Relaxed crystal structures

In3AlP4 (P-43m), relaxed in r2SCANh:
{"group": "P-43m", "cell": {"a": 5.78}, "sites": [["In", "3c", 0, 0.5, 0.5], ["Al", "1a", 0, 0, 0], ["P", "4e", 0.2387, 0.2387, 0.2387]]}

In24Al7BiP32 (P-43m), relaxed in r2SCANh:
{"group": "P-43m", "cell": {"a": 11.625}, "sites": [["In", "12i", 0.2447, 0.2447, 0.4996], ["In", "12i", 0.2498, 0.2498, 0.0001], ["Al", "1a", 0, 0, 0], ["Al", "3c", 0, 0.5, 0.5], ["Al", "3d", 0.5, 0, 0], ["Bi", "1b", 0.5, 0.5, 0.5], ["P", "4e", 0.1194, 0.1194, 0.1194], ["P", "4e", 0.6364, 0.6364, 0.6364], ["P", "12i", 0.1168, 0.1168, 0.6205], ["P", "12i", 0.3804, 0.3804, 0.1193]]}

LuIn23Al8P32 (P-42m), relaxed in r2SCANh:
{"group": "P-42m", "cell": {"a": 11.593, "c": 11.554}, "sites": [["Lu", "1a", 0, 0, 0], ["In", "1b", 0.5, 0.5, 0.5], ["In", "1c", 0, 0, 0.5], ["In", "1d", 0.5, 0.5, 0], ["In", "2e", 0.5, 0, 0], ["In", "2f", 0.5, 0, 0.5], ["In", "8o", 0.0002, 0.2514, 0.2508], ["In", "8o", 0.25, 0.4999, 0.7498], ["Al", "4n", 0.2499, 0.2499, 0.5002], ["Al", "4n", 0.2522, 0.2522, 0.001], ["P", "4n", 0.1305, 0.1305, 0.6197], ["P", "4n", 0.135, 0.135, 0.122], ["P", "4n", 0.3693, 0.3693, 0.6191], ["P", "4n", 0.3707, 0.3707, 0.12], ["P", "8o", 0.1308, 0.3699, 0.3812], ["P", "8o", 0.131, 0.3696, 0.8807]]}

TiIn23Al8P32 (P-42m), relaxed in r2SCANh:
{"group": "P-42m", "cell": {"a": 11.575, "c": 11.53}, "sites": [["Ti", "1a", 0, 0, 0], ["In", "1b", 0.5, 0.5, 0.5], ["In", "1c", 0, 0, 0.5], ["In", "1d", 0.5, 0.5, 0], ["In", "2e", 0.5, 0, 0], ["In", "2f", 0.5, 0, 0.5], ["In", "8o", 0.0001, 0.2485, 0.2481], ["In", "8o", 0.2499, 0.4999, 0.2504], ["Al", "4n", 0.2495, 0.2495, 0.4999], ["Al", "4n", 0.2503, 0.2503, 1], ["P", "4n", 0.1277, 0.1277, 0.113], ["P", "4n", 0.1304, 0.1304, 0.6198], ["P", "4n", 0.3695, 0.3695, 0.1195], ["P", "4n", 0.369, 0.369, 0.6188], ["P", "8o", 0.1301, 0.3685, 0.38], ["P", "8o", 0.1309, 0.3696, 0.8807]]}

In24Al8AsP31 (R3m), relaxed in r2SCANh:
{"group": "R3m", "cell": {"a": 16.364, "c": 20.048}, "sites": [["In", "9b", 0.0835, 0.9165, 0], ["In", "9b", 0.0834, 0.9166, 0.4994], ["In", "9b", 0.2482, 0.7518, 0.3316], ["In", "9b", 0.25, 0.75, 0.8329], ["In", "18c", 0.0834, 0.4166, 0.4995], ["In", "18c", 0.0838, 0.4167, 0.9995], ["Al", "3a", 0, 0, 0.3328], ["Al", "3a", 0, 0, 0.8362], ["Al", "9b", 0.1665, 0.8335, 0.1659], ["Al", "9b", 0.1667, 0.8333, 0.6662], ["As", "3a", 0, 0, 0.7136], ["P", "3a", 0, 0, 0.2135], ["P", "9b", 0.0796, 0.9204, 0.3725], ["P", "9b", 0.0799, 0.9201, 0.8734], ["P", "9b", 0.1667, 0.8333, 0.0469], ["P", "9b", 0.1667, 0.8333, 0.5468], ["P", "9b", 0.246, 0.754, 0.2051], ["P", "9b", 0.2463, 0.7537, 0.7061], ["P", "18c", 0.0075, 0.2537, 0.206], ["P", "18c", 0.0076, 0.2546, 0.706]]}

YIn23Al8P32 (P-42m), relaxed in r2SCANh:
{"group": "P-42m", "cell": {"a": 11.604, "c": 11.557}, "sites": [["Y", "1a", 0, 0, 0], ["In", "1b", 0.5, 0.5, 0.5], ["In", "1c", 0, 0, 0.5], ["In", "1d", 0.5, 0.5, 0], ["In", "2e", 0.5, 0, 0], ["In", "2f", 0.5, 0, 0.5], ["In", "8o", 0.0003, 0.252, 0.2513], ["In", "8o", 0.2501, 0.4999, 0.7497], ["Al", "4n", 0.2498, 0.2498, 0.5003], ["Al", "4n", 0.2529, 0.2529, 0.0011], ["P", "4n", 0.1304, 0.1304, 0.6198], ["P", "4n", 0.1374, 0.1374, 0.124], ["P", "4n", 0.3693, 0.3693, 0.6191], ["P", "4n", 0.3712, 0.3712, 0.1202], ["P", "8o", 0.1309, 0.3702, 0.3816], ["P", "8o", 0.131, 0.3696, 0.8807]]}

ScIn23Al8P32 (P-42m), relaxed in r2SCANh:
{"group": "P-42m", "cell": {"a": 11.579, "c": 11.54}, "sites": [["Sc", "1a", 0, 0, 0], ["In", "1b", 0.5, 0.5, 0.5], ["In", "1c", 0, 0, 0.5], ["In", "1d", 0.5, 0.5, 0], ["In", "2e", 0.5, 0, 0], ["In", "2f", 0.5, 0, 0.5], ["In", "8o", 0.0002, 0.2501, 0.2496], ["In", "8o", 0.25, 0.5, 0.2502], ["Al", "4n", 0.2497, 0.2497, 0.5001], ["Al", "4n", 0.2511, 0.2511, 0.0005], ["P", "4n", 0.1304, 0.1304, 0.6198], ["P", "4n", 0.1314, 0.1314, 0.118], ["P", "4n", 0.3693, 0.3693, 0.6191], ["P", "4n", 0.3701, 0.3701, 0.1198], ["P", "8o", 0.1305, 0.3693, 0.3806], ["P", "8o", 0.1309, 0.3696, 0.8807]]}

In24Al7SbP32 (P-43m), relaxed in r2SCANh:
{"group": "P-43m", "cell": {"a": 11.618}, "sites": [["In", "12i", 0.2454, 0.2454, 0.4996], ["In", "12i", 0.2498, 0.2498, 0], ["Al", "1a", 0, 0, 0], ["Al", "3c", 0, 0.5, 0.5], ["Al", "3d", 0.5, 0, 0], ["Sb", "1b", 0.5, 0.5, 0.5], ["P", "4e", 0.1194, 0.1194, 0.1194], ["P", "4e", 0.634, 0.634, 0.634], ["P", "12i", 0.1171, 0.1171, 0.6204], ["P", "12i", 0.3805, 0.3805, 0.1193]]}

In24GaAl7P32 (P-43m), relaxed in r2SCANh:
{"group": "P-43m", "cell": {"a": 11.558}, "sites": [["In", "12i", 0.2499, 0.2499, 0.0001], ["In", "12i", 0.25, 0.25, 0.5], ["Ga", "1a", 0, 0, 0], ["Al", "1b", 0.5, 0.5, 0.5], ["Al", "3c", 0, 0.5, 0.5], ["Al", "3d", 0.5, 0, 0], ["P", "4e", 0.3807, 0.3807, 0.3807], ["P", "4e", 0.8807, 0.8807, 0.8807], ["P", "12i", 0.1193, 0.1193, 0.3807], ["P", "12i", 0.3806, 0.3806, 0.8807]]}

In24Al7SbP32 (P-43m), relaxed in HSEsol:
{"group": "P-43m", "cell": {"a": 11.544}, "sites": [["In", "12i", 0.2455, 0.2455, 0.4996], ["In", "12i", 0.2498, 0.2498, 0], ["Al", "1a", 0, 0, 0], ["Al", "3c", 0, 0.5, 0.5], ["Al", "3d", 0.5, 0, 0], ["Sb", "1b", 0.5, 0.5, 0.5], ["P", "4e", 0.1197, 0.1197, 0.1197], ["P", "4e", 0.6337, 0.6337, 0.6337], ["P", "12i", 0.1175, 0.1175, 0.6207], ["P", "12i", 0.3802, 0.3802, 0.1196]]}

In3AlP4 (P-43m), relaxed in HSEsol:
{"group": "P-43m", "cell": {"a": 5.744}, "sites": [["In", "3c", 0, 0.5, 0.5], ["Al", "1a", 0, 0, 0], ["P", "4e", 0.2393, 0.2393, 0.2393]]}
